Relaxed structures from a DFT study of Nb on Ru's site at the coherent twin boundary on (10-11) in Ru (P63/mmc)

They can include metastable forms and reference structures, such as a clean host or a free molecule. Learned potentials proposed many of the starting structures, and made any amorphous part.

A guest at one site (NbRu251), relaxed in r2SCAN:
252
Lattice="0 -9.7272 0 9.465 4.8636 0 0 0 37.0777" pbc="T T T"
Ru 0.007 -4.658 0.806
Ru 5.402 -4.658 0.806
Ru 8.109 -4.653 0.8
Ru 2.704 -4.612 0.797
Ru 1.333 0.193 0.801
Ru 4.076 0.193 0.801
Ru 6.764 0.21 0.8
Nb 2.704 -7.264 1.146
Ru 6.752 -2.408 1.146
Ru 9.433 -2.399 1.138
Ru 5.441 2.464 1.138
Ru 8.122 2.456 1.146
Ru 1.34 -2.405 1.151
Ru 4.069 -2.405 1.151
Ru 2.704 -0.902 2.849
Ru 1.334 -5.756 2.879
Ru 4.075 -5.756 2.879
Ru 6.765 -5.766 2.857
Ru 0.002 -0.913 2.858
Ru 5.406 -0.913 2.858
Ru 8.108 -0.903 2.857
Ru 1.342 -8.406 3.23
Ru 2.704 -3.54 3.197
Ru 5.412 -3.518 3.204
Ru 8.117 -3.526 3.201
Ru 4.066 1.321 3.23
Ru 6.757 1.337 3.201
Ru 9.462 1.346 3.204
Ru 0 -6.904 4.931
Ru 2.704 -6.906 4.919
Ru 5.409 -6.904 4.931
Ru 1.352 -2.042 4.927
Ru 4.057 -2.042 4.927
Ru 6.767 -2.041 4.929
Ru 8.106 2.822 4.929
Ru 2.704 0.199 5.242
Ru 1.356 -4.652 5.26
Ru 4.053 -4.652 5.26
Ru 6.758 -4.658 5.25
Ru 9.456 -4.662 5.25
Ru 5.417 0.202 5.25
Ru 8.116 0.205 5.25
Ru 1.352 -8.033 6.946
Ru -0.001 -3.167 6.948
Ru 2.704 -3.169 6.946
Ru 5.409 -3.167 6.948
Ru 8.108 -3.169 6.95
Ru 4.057 1.694 6.946
Ru 6.765 1.695 6.95
Ru 2.704 -5.749 7.336
Ru 5.41 -5.746 7.34
Ru 1.352 -0.883 7.342
Ru 4.057 -0.883 7.342
Ru 6.759 -0.88 7.335
Ru 9.464 -0.883 7.34
Ru 8.115 3.983 7.335
Ru 0.001 -9.181 9.225
Ru 1.353 -6.942 9.223
Ru 4.056 -6.942 9.223
Ru 1.352 -4.318 9.223
Ru 4.056 -4.318 9.223
Ru 6.762 -4.317 9.223
Ru 2.704 -2.077 9.223
Ru 5.41 -2.077 9.223
Ru 8.113 -2.078 9.224
Ru 2.704 0.545 9.223
Ru 5.408 0.546 9.225
Ru 8.112 0.547 9.223
Ru 6.761 2.785 9.224
Ru 9.464 2.786 9.223
Ru 0 -5.748 11.109
Ru 2.704 -5.748 11.108
Ru 5.408 -5.748 11.109
Ru 1.352 -0.884 11.11
Ru 4.056 -0.884 11.11
Ru 6.761 -0.884 11.109
Ru 8.112 3.979 11.109
Ru 1.352 -8.034 11.499
Ru 0 -3.17 11.498
Ru 2.704 -3.17 11.499
Ru 5.408 -3.17 11.498
Ru 8.113 -3.17 11.499
Ru 4.057 1.693 11.499
Ru 6.76 1.694 11.499
Ru 0 -9.524 13.197
Ru 1.352 -4.66 13.197
Ru 4.056 -4.66 13.197
Ru 6.761 -4.66 13.197
Ru 2.704 0.204 13.196
Ru 5.408 0.203 13.197
Ru 8.113 0.204 13.197
Ru 0 -6.907 13.518
Ru 2.704 -6.906 13.518
Ru 5.408 -6.907 13.518
Ru 1.352 -2.043 13.518
Ru 4.056 -2.043 13.518
Ru 6.761 -2.043 13.518
Ru 8.113 2.821 13.518
Ru 1.352 -8.393 15.238
Ru 0 -3.529 15.237
Ru 2.704 -3.529 15.237
Ru 5.409 -3.529 15.237
Ru 8.113 -3.529 15.237
Ru 4.056 1.334 15.238
Ru 6.761 1.334 15.237
Ru 1.352 -5.771 15.584
Ru 4.057 -5.771 15.584
Ru 6.761 -5.771 15.584
Ru 0 -0.908 15.584
Ru 2.704 -0.908 15.583
Ru 5.409 -0.908 15.584
Ru 8.113 -0.908 15.584
Ru 0 -7.266 17.29
Ru 2.704 -7.266 17.29
Ru 1.352 -2.403 17.29
Ru 4.056 -2.403 17.29
Ru 6.761 -2.403 17.29
Ru 5.408 2.461 17.29
Ru 8.113 2.461 17.29
Ru 0 -4.647 17.631
Ru 2.704 -4.647 17.631
Ru 5.409 -4.647 17.631
Ru 8.113 -4.647 17.631
Ru 1.352 0.216 17.631
Ru 4.056 0.216 17.631
Ru 6.761 0.216 17.631
Ru 1.352 -6.138 19.343
Ru 4.057 -6.138 19.343
Ru 6.761 -6.138 19.343
Ru 0 -1.274 19.343
Ru 2.704 -1.274 19.343
Ru 5.408 -1.274 19.343
Ru 8.113 -1.274 19.343
Ru 0 -8.382 19.684
Ru 1.352 -3.519 19.684
Ru 4.056 -3.519 19.684
Ru 6.761 -3.519 19.684
Ru 2.704 1.345 19.684
Ru 5.409 1.345 19.684
Ru 8.113 1.345 19.684
Ru 0 -5.014 21.39
Ru 2.704 -5.013 21.39
Ru 5.409 -5.014 21.39
Ru 8.113 -5.014 21.39
Ru 1.352 -0.15 21.39
Ru 4.056 -0.15 21.39
Ru 6.761 -0.15 21.39
Ru 1.352 -7.256 21.736
Ru 4.056 -7.256 21.736
Ru 0 -2.392 21.737
Ru 2.704 -2.392 21.736
Ru 5.409 -2.392 21.737
Ru 8.113 -2.392 21.736
Ru 6.761 2.471 21.736
Ru 0 -8.742 23.456
Ru 1.352 -3.878 23.456
Ru 4.056 -3.878 23.456
Ru 6.761 -3.878 23.456
Ru 2.704 0.985 23.456
Ru 5.409 0.985 23.456
Ru 8.113 0.985 23.456
Ru 0 -6.125 23.777
Ru 2.704 -6.125 23.776
Ru 5.409 -6.125 23.777
Ru 1.352 -1.261 23.777
Ru 4.056 -1.261 23.777
Ru 6.761 -1.261 23.777
Ru 8.113 3.603 23.777
Ru 1.352 -7.615 25.475
Ru 4.057 -7.615 25.475
Ru 0 -2.752 25.475
Ru 2.704 -2.75 25.475
Ru 5.409 -2.752 25.475
Ru 8.113 -2.751 25.475
Ru 6.761 2.112 25.475
Ru 1.353 -5.037 25.865
Ru 4.056 -5.037 25.865
Ru 6.761 -5.037 25.865
Ru 0 -0.174 25.865
Ru 2.704 -0.173 25.865
Ru 5.409 -0.174 25.865
Ru 8.113 -0.173 25.865
Ru 2.704 -6.467 27.748
Ru 2.704 -3.844 27.75
Ru 8.112 -3.844 27.75
Ru 6.761 -1.603 27.749
Ru 6.761 1.02 27.75
Ru 8.113 3.26 27.749
Ru 1.352 -8.707 27.75
Ru 5.41 -6.467 27.752
Ru 0 -3.843 27.751
Ru 5.408 -3.843 27.751
Ru 1.353 -1.604 27.75
Ru 4.056 -1.604 27.75
Ru 9.464 -1.604 27.752
Ru 4.056 1.02 27.75
Ru 1.353 -5.039 29.635
Ru 4.056 -5.039 29.635
Ru 6.761 -5.037 29.636
Ru 0 -0.173 29.637
Ru 2.704 -0.174 29.635
Ru 5.409 -0.173 29.637
Ru 8.112 -0.174 29.636
Ru 1.353 -7.617 30.028
Ru 4.056 -7.617 30.028
Ru 0 -2.752 30.027
Ru 2.704 -2.753 30.025
Ru 5.409 -2.752 30.027
Ru 8.114 -2.75 30.023
Ru 6.76 2.113 30.023
Ru 0 -6.125 31.721
Ru 2.704 -6.127 31.727
Ru 5.409 -6.125 31.721
Ru 1.352 -1.262 31.721
Ru 4.056 -1.262 31.721
Ru 6.763 -1.264 31.725
Ru 8.111 3.6 31.725
Ru 1.35 -3.878 32.043
Ru 4.058 -3.878 32.043
Ru 6.758 -3.88 32.048
Ru 9.462 -3.88 32.044
Ru 2.704 0.983 32.044
Ru 5.411 0.984 32.044
Ru 8.115 0.983 32.048
Ru 1.35 -7.26 33.762
Ru 4.059 -7.26 33.762
Ru 0 -2.39 33.765
Ru 2.704 -2.393 33.77
Ru 5.409 -2.39 33.765
Ru 8.112 -2.392 33.767
Ru 6.761 2.472 33.767
Ru 2.704 -5.01 34.119
Ru 5.41 -5.01 34.106
Ru 8.116 -5.013 34.112
Ru 1.343 -0.161 34.108
Ru 4.065 -0.161 34.108
Ru 6.757 -0.149 34.112
Ru 9.463 -0.146 34.106
Ru 0.006 -8.383 35.827
Ru 1.349 -3.514 35.824
Ru 4.059 -3.514 35.824
Ru 6.762 -3.523 35.822
Ru 2.704 1.333 35.792
Ru 5.403 1.344 35.827
Ru 8.111 1.34 35.822
Ru 1.33 -6.128 36.144
Ru 4.079 -6.128 36.144
Ru 6.757 -6.142 36.163
Ru 2.704 -1.262 36.173
Ru 5.412 -1.279 36.151
Ru 8.117 -1.278 36.163
Ru 9.461 3.585 36.151

A guest at one site (NbRu251), relaxed in r2SCAN:
252
Lattice="0 -9.7272 0 9.465 4.8636 0 0 0 37.0777" pbc="T T T"
Ru 8.081 -4.65 0.812
Ru 2.717 -4.645 0.798
Ru 5.399 -4.642 0.803
Nb 1.352 0.216 0.804
Ru 4.088 0.213 0.812
Ru 6.77 0.222 0.803
Ru 9.453 0.219 0.798
Ru 2.724 -7.243 1.149
Ru 4.049 -2.392 1.143
Ru 6.758 -2.397 1.149
Ru 9.445 -2.379 1.149
Ru 5.411 2.467 1.149
Ru 8.12 2.472 1.143
Ru 1.352 -2.437 1.153
Ru 1.352 -5.783 2.846
Ru 4.06 -5.767 2.87
Ru 6.764 -5.767 2.857
Ru 2.727 -0.918 2.877
Ru 5.406 -0.904 2.857
Ru 8.11 -0.903 2.87
Ru 9.442 3.946 2.877
Ru 1.352 -8.381 3.233
Ru 2.707 -3.533 3.202
Ru 5.41 -3.525 3.204
Ru 8.119 -3.529 3.198
Ru 4.051 1.335 3.198
Ru 6.759 1.339 3.204
Ru 9.462 1.33 3.202
Ru 2.714 -6.896 4.932
Ru 5.405 -6.907 4.926
Ru 1.352 -2.046 4.921
Ru 4.057 -2.047 4.933
Ru 6.765 -2.043 4.926
Ru 9.455 -2.033 4.932
Ru 8.112 2.817 4.933
Ru 1.352 -4.66 5.244
Ru 4.057 -4.662 5.249
Ru 6.76 -4.66 5.247
Ru 5.409 0.203 5.247
Ru 8.112 0.202 5.249
Ru 9.463 -4.656 5.253
Ru 2.706 0.208 5.253
Ru 1.352 -8.029 6.947
Ru 2.706 -3.17 6.95
Ru 5.407 -3.167 6.943
Ru 8.11 -3.169 6.949
Ru 4.059 1.694 6.949
Ru 6.763 1.697 6.943
Ru 9.464 1.693 6.95
Ru 0 -5.746 7.341
Ru 2.704 -5.746 7.341
Ru 5.41 -5.744 7.337
Ru 1.352 -0.882 7.335
Ru 4.057 -0.884 7.34
Ru 6.759 -0.88 7.337
Ru 8.112 3.979 7.34
Ru 0 -9.18 9.222
Ru 1.352 -6.941 9.223
Ru 4.057 -6.941 9.223
Ru 1.352 -4.317 9.227
Ru 4.056 -4.317 9.222
Ru 6.762 -4.319 9.227
Ru 0.001 -2.077 9.224
Ru 2.703 -2.077 9.224
Ru 5.41 -2.078 9.222
Ru 8.112 -2.077 9.223
Ru 2.704 0.547 9.222
Ru 5.407 0.545 9.227
Ru 8.113 0.547 9.222
Ru 6.759 2.785 9.222
Ru 0 -5.747 11.109
Ru 2.705 -5.747 11.109
Ru 5.409 -5.748 11.11
Ru 1.352 -0.884 11.109
Ru 4.056 -0.884 11.108
Ru 6.76 -0.885 11.11
Ru 8.113 3.98 11.108
Ru 1.352 -8.034 11.499
Ru 0 -3.169 11.499
Ru 2.704 -3.169 11.499
Ru 5.408 -3.171 11.499
Ru 8.113 -3.17 11.499
Ru 4.056 1.694 11.499
Ru 6.761 1.693 11.499
Ru 0 -9.524 13.197
Ru 1.352 -4.66 13.197
Ru 4.056 -4.66 13.197
Ru 6.761 -4.66 13.197
Ru 2.705 0.204 13.197
Ru 5.409 0.204 13.197
Ru 8.113 0.204 13.197
Ru 0 -6.906 13.518
Ru 2.704 -6.906 13.518
Ru 5.409 -6.906 13.518
Ru 1.352 -2.043 13.517
Ru 4.057 -2.043 13.518
Ru 6.761 -2.043 13.518
Ru 8.113 2.821 13.518
Ru 1.352 -8.393 15.237
Ru 0 -3.529 15.237
Ru 2.704 -3.529 15.237
Ru 5.408 -3.529 15.237
Ru 8.113 -3.529 15.237
Ru 4.056 1.335 15.237
Ru 6.761 1.334 15.237
Ru 1.352 -5.771 15.584
Ru 4.056 -5.771 15.584
Ru 6.761 -5.771 15.584
Ru 0 -0.907 15.584
Ru 2.704 -0.907 15.584
Ru 5.409 -0.907 15.584
Ru 8.113 -0.907 15.584
Ru 0 -7.266 17.29
Ru 2.704 -7.266 17.29
Ru 1.352 -2.403 17.29
Ru 4.057 -2.402 17.289
Ru 6.761 -2.403 17.29
Ru 5.409 2.461 17.29
Ru 8.113 2.461 17.289
Ru 0 -4.647 17.631
Ru 2.704 -4.647 17.631
Ru 5.409 -4.647 17.631
Ru 8.113 -4.647 17.631
Ru 1.352 0.216 17.631
Ru 4.056 0.217 17.631
Ru 6.761 0.216 17.631
Ru 1.352 -6.138 19.343
Ru 4.056 -6.138 19.343
Ru 6.761 -6.138 19.343
Ru 0 -1.274 19.343
Ru 2.704 -1.274 19.343
Ru 5.408 -1.274 19.343
Ru 8.113 -1.274 19.343
Ru 0 -8.382 19.684
Ru 1.352 -3.519 19.684
Ru 4.056 -3.519 19.684
Ru 6.761 -3.518 19.684
Ru 2.704 1.345 19.684
Ru 5.409 1.345 19.684
Ru 8.113 1.345 19.684
Ru 0 -5.014 21.39
Ru 2.704 -5.014 21.39
Ru 5.409 -5.014 21.39
Ru 8.113 -5.014 21.39
Ru 1.352 -0.15 21.39
Ru 4.056 -0.15 21.39
Ru 6.761 -0.15 21.39
Ru 1.352 -7.256 21.736
Ru 4.056 -7.256 21.736
Ru 0 -2.392 21.736
Ru 2.704 -2.392 21.736
Ru 5.409 -2.392 21.736
Ru 8.113 -2.392 21.736
Ru 6.761 2.471 21.736
Ru 0 -8.742 23.456
Ru 1.352 -3.879 23.456
Ru 4.056 -3.878 23.456
Ru 6.761 -3.878 23.456
Ru 2.704 0.985 23.456
Ru 5.409 0.985 23.456
Ru 8.113 0.985 23.456
Ru 0 -6.125 23.777
Ru 2.704 -6.125 23.777
Ru 5.409 -6.125 23.776
Ru 1.352 -1.261 23.776
Ru 4.056 -1.261 23.776
Ru 6.761 -1.261 23.776
Ru 8.113 3.602 23.776
Ru 1.352 -7.615 25.475
Ru 4.057 -7.615 25.475
Ru 0 -2.752 25.475
Ru 2.704 -2.752 25.475
Ru 5.408 -2.751 25.475
Ru 8.113 -2.752 25.475
Ru 6.761 2.112 25.475
Ru 1.352 -5.037 25.865
Ru 4.056 -5.037 25.865
Ru 6.76 -5.037 25.864
Ru 0 -0.173 25.865
Ru 2.704 -0.173 25.865
Ru 5.409 -0.174 25.864
Ru 8.113 -0.173 25.865
Ru 5.409 -6.467 27.75
Ru 5.408 -3.843 27.75
Ru 4.055 -1.604 27.749
Ru 6.76 -1.603 27.75
Ru 6.761 1.02 27.75
Ru 8.114 3.26 27.749
Ru 1.352 -8.707 27.75
Ru -0.001 -6.467 27.75
Ru 2.705 -6.467 27.75
Ru 0 -3.843 27.75
Ru 2.704 -3.843 27.75
Ru 8.113 -3.844 27.75
Ru 1.352 -1.603 27.751
Ru 4.057 1.02 27.75
Ru 1.352 -5.039 29.635
Ru 4.056 -5.038 29.637
Ru 6.762 -5.038 29.634
Ru 0 -0.174 29.636
Ru 2.704 -0.174 29.636
Ru 5.407 -0.174 29.634
Ru 8.113 -0.175 29.637
Ru 1.352 -7.616 30.027
Ru 4.055 -7.618 30.026
Ru 0 -2.752 30.026
Ru 2.704 -2.752 30.026
Ru 5.41 -2.754 30.026
Ru 8.114 -2.754 30.026
Ru 6.759 2.11 30.026
Ru 0 -6.125 31.721
Ru 2.704 -6.125 31.721
Ru 5.407 -6.129 31.726
Ru 1.352 -1.262 31.726
Ru 4.058 -1.264 31.723
Ru 6.762 -1.266 31.726
Ru 8.111 3.6 31.723
Ru 0 -8.744 32.046
Ru 1.352 -3.88 32.045
Ru 4.057 -3.882 32.044
Ru 6.757 -3.881 32.043
Ru 2.704 0.984 32.046
Ru 5.412 0.982 32.043
Ru 8.112 0.982 32.044
Ru 1.352 -7.253 33.772
Ru 4.063 -7.256 33.764
Ru 0.004 -2.4 33.754
Ru 2.7 -2.4 33.754
Ru 5.406 -2.396 33.764
Ru 8.106 -2.392 33.764
Ru 6.763 2.468 33.764
Ru 0 -5.015 34.113
Ru 2.704 -5.015 34.113
Ru 5.415 -5.016 34.11
Ru 8.113 -5.018 34.109
Ru 1.352 -0.152 34.12
Ru 4.057 -0.154 34.109
Ru 6.755 -0.152 34.11
Ru 1.352 -3.51 35.83
Ru 4.059 -3.53 35.822
Ru 6.765 -3.522 35.824
Ru 9.454 -3.506 35.795
Ru 5.404 1.342 35.824
Ru 8.11 1.334 35.822
Ru 2.715 1.358 35.795
Ru 2.722 -1.292 36.143
Ru 9.447 3.572 36.143
Ru 1.352 -6.143 36.172
Ru 4.054 -6.132 36.163
Ru 6.756 -6.144 36.164
Ru 5.413 -1.28 36.164
Ru 8.115 -1.269 36.163
